Relaxed structures: amorphous Co81Nb11Fe8

A learned potential made each cell by melting and quenching, and DFT then relaxed it at 0 K.

A cell of the glass, with its volume free (81 Co, 8 Fe and 11 Nb atoms), relaxed in r2SCAN:
100
Lattice="10.558 0 0 0 10.558 0 0 0 10.558" pbc="T T T"
Fe 8.216 5.321 0.031
Co 7.9 0.86 0.171
Co 4.225 10.416 0.279
Co 0.777 2.483 0.47
Co 4.475 3.811 0.534
Co 2.095 6.04 0.455
Co 0.02 4.756 0.582
Co 6.754 9.573 0.577
Co 1.314 0.015 0.842
Co 3.137 1.841 0.912
Co 6.457 7.252 0.907
Co 3.771 7.836 0.95
Co 5.75 1.752 1.022
Nb 8.539 2.848 1.21
Nb 9.286 9.338 1.205
Co 1.169 8.172 1.267
Co 2.217 3.937 1.621
Co 9.025 6.794 1.65
Nb 6.34 4.937 1.856
Co 10.051 1.018 2.02
Co 5.292 9.225 2.201
Co 2.954 9.746 2.243
Co 3.711 5.66 2.309
Co 0.74 5.894 2.437
Co 7.312 0.491 2.495
Co 8.836 4.714 2.655
Co 1.881 1.479 2.764
Fe 0.269 3.324 2.829
Co 7.552 8.437 2.811
Co 4.117 3.297 2.869
Co 6.564 2.793 3.079
Co 5.322 7.194 3.149
Co 2.556 7.542 3.129
Co 0.741 9.7 3.109
Nb 4.639 0.857 3.304
Co 8.824 2.163 3.749
Nb 10.138 7.629 3.788
Co 7.551 6.318 3.923
Fe 8.929 10.203 3.982
Co 5.303 4.945 4.182
Nb 2.104 5.015 4.327
Co 0.223 1.081 4.375
Co 4.108 8.935 4.456
Co 6.386 9.624 4.47
Co 9.95 5.24 4.574
Co 2.323 10.479 4.66
Fe 2.717 2.397 4.834
Co 6.948 1.218 4.99
Co 5.095 2.808 5.094
Nb 7.718 3.892 5.075
Co 3.922 6.605 5.088
Co 0.146 3.226 5.17
Co 1.891 8.053 5.3
Co 8.307 8.367 5.405
Co 6.049 7.468 5.481
Co 4.402 0.46 5.812
Co 0.099 9.525 5.753
Co 8.362 6.187 6.194
Co 9.052 2.01 6.305
Co 0.133 6.622 6.341
Co 1.189 1.47 6.409
Fe 3.931 4.396 6.407
Co 6.156 5.273 6.432
Co 8.266 10.391 6.519
Co 1.614 4.048 6.765
Co 2.412 6.28 6.87
Co 3.92 8.456 6.852
Fe 6.082 9.699 6.906
Co 9.773 4.363 6.993
Co 2.26 10.085 6.969
Nb 6.093 2.055 7.261
Co 3.427 2.213 7.264
Co 7.074 7.643 7.616
Co 9.406 8.263 7.617
Co 10.291 0.162 7.749
Co 4.644 6.415 7.723
Co 1.215 8.198 7.805
Co 7.612 4.104 7.877
Co 4.194 10.5 8.214
Co 0.423 2.614 8.251
Co 8.388 1.74 8.519
Co 0.762 5.528 8.529
Co 8.966 6.057 8.462
Co 4.965 4.174 8.557
Co 8.123 9.86 8.861
Co 6.543 5.905 9.143
Co 2.809 6.937 9.066
Nb 2.013 0.904 9.177
Co 6.179 0.521 9.288
Co 9.421 3.711 9.415
Nb 2.513 3.967 9.367
Nb 5.321 8.406 9.369
Fe 4.44 2.051 9.464
Co 0.082 9.284 9.594
Co 2.5 9.029 9.8
Co 6.763 3.192 9.891
Co 8.149 7.811 9.881
Co 10.015 0.948 10.024
Fe 10.448 7.016 10.173
Co 4.567 5.941 10.338

A cell of the glass, with its volume free (81 Co, 8 Fe and 11 Nb atoms), relaxed in r2SCAN:
100
Lattice="10.5608 0 0 0 10.5608 0 0 0 10.5608" pbc="T T T"
Co 5.184 5.131 0.064
Co 2.674 8.56 0.134
Nb 0.158 8.904 0.243
Co 0.026 1.394 0.417
Co 1.931 2.745 0.484
Co 4.74 1.141 0.714
Co 6.782 10.087 0.768
Nb 7.843 5.275 0.93
Co 5.971 7.396 0.942
Fe 8.37 2.428 1.22
Co 6.018 3.18 1.23
Co 3.592 6.43 1.174
Co 3.737 3.765 1.444
Co 1.725 5.026 1.518
Co 8.332 8.08 1.478
Co 10.187 6.32 1.637
Nb 4.262 9.376 1.793
Co 10.273 3.665 2.003
Co 8.716 0.067 2.127
Co 1.642 9.965 2.18
Co 3.078 1.16 2.27
Co 5.356 5.282 2.38
Co 6.472 1.203 2.476
Co 10.19 8.908 2.573
Co 0.327 1.392 2.653
Nb 1.912 7.429 2.746
Co 6.593 9.025 2.809
Co 1.893 3.096 2.981
Co 7.229 6.653 3.056
Co 4.721 7.317 3.176
Co 6.882 3.846 3.284
Co 8.962 4.84 3.51
Co 8.589 2.181 3.556
Nb 4.397 2.8 3.699
Co 0.826 5.059 3.731
Co 3.25 5.217 3.652
Co 9.998 6.895 3.954
Co 4.968 0.203 4.055
Co 3.238 9.158 4.078
Co 8.535 8.615 4.165
Co 7.446 0.064 4.304
Co 9.924 0.22 4.397
Co 0.784 8.92 4.532
Fe 10.474 3.064 4.712
Nb 2.123 0.779 4.775
Co 5.657 5.627 4.811
Co 6.475 2.056 4.888
Co 3.61 7.171 5.213
Nb 6.04 8.317 5.162
Co 2.382 3.36 5.29
Co 7.924 6.441 5.271
Co 7.866 3.872 5.444
Co 1.4 6.309 5.58
Co 8.628 1.525 5.851
Co 9.831 5.322 5.937
Co 4.256 1.484 6.032
Co 5.138 3.73 5.986
Co 10.021 7.825 6.202
Co 4.161 9.701 6.243
Co 3.37 5.131 6.309
Co 6.257 0.165 6.381
Fe 2.083 8.565 6.358
Fe 8.302 9.543 6.376
Co 0.132 10.071 6.613
Fe 0.626 1.808 6.653
Co 6.817 5.171 7.075
Co 4.98 6.764 7.089
Fe 9.415 3.386 7.269
Co 1.089 4.382 7.252
Co 2.361 0.285 7.462
Fe 8.023 7.254 7.528
Nb 6.521 2.44 7.576
Nb 3.166 2.768 7.75
Co 5.934 8.677 7.808
Co 2.515 6.496 7.947
Co 8.996 0.975 7.965
Co 0.098 6.541 8.04
Co 4.804 4.772 8.282
Co 3.531 8.888 8.329
Co 4.754 0.677 8.431
Co 1.218 8.622 8.531
Co 9.357 8.998 8.453
Co 8.616 5.1 8.581
Co 7.135 10.418 8.617
Co 0.349 0.215 8.929
Co 0.809 2.485 8.865
Co 6.532 6.419 9.197
Co 8.867 2.675 9.523
Co 6.843 3.922 9.536
Co 4.221 7.03 9.521
Co 4.578 2.877 9.784
Fe 2.817 4.708 9.81
Co 7.52 8.439 9.845
Co 9.268 6.875 9.961
Co 5.107 9.357 9.956
Nb 2.613 0.388 10.068
Co 6.712 1.552 10.119
Nb 0.014 4.489 10.129
Co 1.445 6.664 10.237
Co 8.793 0.143 10.29

A cell of the glass, with its volume free (81 Co, 8 Fe and 11 Nb atoms), relaxed in r2SCAN:
100
Lattice="10.5577 0 0 0 10.5577 0 0 0 10.5577" pbc="T T T"
Co 2.769 0.632 0.053
Co 6.338 2.069 0.235
Co 10.211 2.852 0.24
Nb 8.665 7.014 0.235
Co 8.512 9.589 0.242
Co 3.849 5.023 0.56
Co 6.1 6.022 0.615
Co 0.163 8.976 0.57
Co 5.015 0.173 0.723
Co 3.906 2.663 0.816
Co 0.568 6.558 0.792
Co 1.509 4.383 1.007
Co 4.534 7.646 1.141
Co 9.667 4.764 1.516
Co 7.289 0.281 1.649
Co 9.671 0.989 1.72
Co 1.605 2.087 1.65
Co 5.761 3.837 1.688
Fe 3.124 9.38 1.651
Co 8.176 2.802 1.779
Co 2.707 6.44 2.014
Co 1.188 10.398 2.158
Fe 7.603 5.342 2.356
Nb 6.876 8.016 2.351
Co 1.195 8.061 2.579
Co 3.434 1.132 2.697
Co 5.719 1.62 2.731
Co 9.244 9.422 2.671
Co 9.415 6.979 2.814
Co 5.155 5.778 2.86
Co 0.083 3.002 3.013
Co 5.052 9.837 2.952
Nb 2.89 4.054 3.115
Fe 0.669 5.527 3.069
Fe 3.968 7.736 3.549
Co 8.517 1.575 3.777
Co 7.022 3.28 3.794
Co 0.186 0.678 3.986
Co 9.141 4.375 4.026
Co 7.129 10.042 3.952
Co 4.842 3.258 4.246
Co 1.972 2.028 4.408
Co 0.092 8.81 4.478
Nb 2.477 9.824 4.463
Co 1.973 6.737 4.605
Co 8.255 8.069 4.623
Co 5.956 7.649 4.901
Co 4.259 5.502 5.036
Nb 6.917 5.311 5.081
Co 0.962 4.545 5.214
Co 10.03 6.551 5.16
Co 6.471 1.218 5.342
Co 4.045 1.272 5.262
Co 5.005 9.733 5.303
Co 9 10.507 5.291
Nb 10.346 2.367 5.9
Co 2.924 3.557 5.889
Co 3.718 7.685 5.941
Co 7.912 2.862 6.021
Co 9.366 4.78 6.446
Co 1.438 8.184 6.387
Co 7.17 9.549 6.418
Co 0.643 10.546 6.549
Nb 5.257 3.19 6.787
Co 7.502 7.031 6.755
Co 2.78 5.672 6.9
Nb 9.573 8.534 6.856
Co 3.222 9.819 6.986
Fe 5.184 5.863 7.235
Co 0.574 6.176 7.29
Co 5.265 0.535 7.363
Fe 8.487 0.745 7.513
Nb 2.585 1.613 7.453
Co 7.241 4.597 7.607
Co 1.111 3.878 7.651
Nb 5.402 8.407 7.705
Co 2.742 7.697 8.21
Co 9.197 3.267 8.27
Co 8.986 6.149 8.324
Co 0.234 1.615 8.429
Co 6.908 2.312 8.469
Co 3.452 4.021 8.472
Fe 7.911 8.607 8.717
Co 1.623 9.758 8.79
Co 9.894 9.978 8.913
Co 6.74 6.432 9.012
Co 0.299 7.615 9.117
Co 4.523 1.759 9.244
Co 6.562 0.04 9.311
Co 2.106 5.694 9.407
Co 5.487 4.158 9.498
Co 4.38 6.654 9.484
Co 4.007 9.486 9.53
Fe 10.51 4.92 9.621
Co 1.919 2.86 9.797
Co 8.576 1.348 9.998
Nb 7.868 4.238 10.246
Co 6.2 8.456 10.337
Co 0.52 0.669 10.489
Co 2.362 7.882 10.55

A cell of the glass, with its volume free (81 Co, 8 Fe and 11 Nb atoms), relaxed in r2SCAN:
100
Lattice="10.5674 0 0 0 10.5674 0 0 0 10.5674" pbc="T T T"
Co 7.737 4.182 0
Co 5.845 5.546 0.126
Co 1.559 3.263 0.156
Co 6.232 8.027 0.287
Co 9.587 2.555 0.394
Co 9.719 10.263 0.353
Co 3.291 1.038 0.522
Co 3.632 8.916 0.505
Co 7.263 1.855 0.621
Co 3.81 6.565 0.903
Nb 10.179 5.468 1.01
Co 8.753 8.146 0.959
Co 3.997 3.71 1.128
Co 0.813 1.187 1.211
Nb 1.271 7.871 1.307
Co 2.13 5.063 1.422
Co 7.386 10.211 1.554
Co 5.094 1.392 1.843
Co 7.761 5.893 1.838
Co 6.108 3.859 1.938
Co 9.104 1.176 2.246
Co 8.364 3.506 2.191
Co 5.175 9.384 2.161
Co 0.166 3.297 2.387
Fe 5.628 6.534 2.494
Nb 2.351 10.161 2.577
Co 7.271 8.18 2.711
Co 9.999 9.575 2.696
Nb 2.537 2.596 2.791
Co 3.401 7.619 2.944
Co 9.634 7.259 2.95
Co 3.875 5.064 3.117
Co 6.983 1.677 3.164
Co 0.396 1.142 3.612
Co 9.388 5.026 3.615
Nb 1.313 5.506 3.621
Co 1.29 7.976 3.817
Co 4.905 2.885 3.892
Fe 4.554 0.473 4.046
Co 6.668 10.026 4.117
Co 7.012 4.085 4.202
Co 5.226 8.198 4.312
Co 7.547 6.426 4.379
Nb 9.035 2.614 4.634
Co 8.863 0.193 4.706
Co 8.371 8.516 4.724
Co 0.797 3.251 4.843
Co 5.242 5.685 4.798
Co 2.36 1.15 4.893
Co 0.617 9.764 4.884
Co 3.071 9.169 4.957
Co 10.117 7.037 5.222
Co 3.144 6.687 5.252
Co 6.614 1.442 5.48
Nb 3.152 4.093 5.531
Co 9.134 5.062 5.877
Co 0.136 1.142 6.111
Co 5.516 3.503 6.153
Co 1 5.247 6.224
Fe 4.1 1.586 6.348
Co 1.423 7.891 6.347
Fe 5.064 9.993 6.295
Fe 6.028 7.67 6.413
Co 6.875 5.379 6.458
Co 9.744 9.172 6.563
Co 7.701 3.186 6.734
Co 7.419 9.796 6.651
Co 8.296 7.255 6.845
Co 1.822 2.47 6.913
Co 8.693 1.07 7.117
Co 10.117 3.377 7.127
Co 3.796 8.201 7.097
Nb 2.027 10.328 7.149
Co 4.7 5.695 7.259
Co 2.556 6.183 7.71
Co 3.976 3.374 7.969
Nb 10.44 6.551 8.036
Nb 6.025 1.349 8.073
Co 8.36 4.993 8.188
Co 1.657 4.139 8.415
Co 6.134 4.187 8.55
Co 5.982 9.12 8.529
Co 10.424 9.774 8.521
Co 6.456 6.704 8.592
Fe 8.303 8.562 8.818
Nb 0.227 1.596 8.934
Co 8.249 2.638 8.911
Co 1.997 8.244 8.903
Co 2.849 1.703 8.987
Fe 3.855 10.031 8.962
Co 4.255 7.306 9.287
Co 8.012 0.277 9.429
Co 10.147 4.261 9.444
Co 3.739 4.896 9.653
Co 1.572 6.02 9.924
Co 8.283 6.444 9.992
Co 10.417 8.004 9.988
Fe 5.27 2.651 10.163
Co 1.582 10.17 10.178
Co 5.656 10.524 10.481
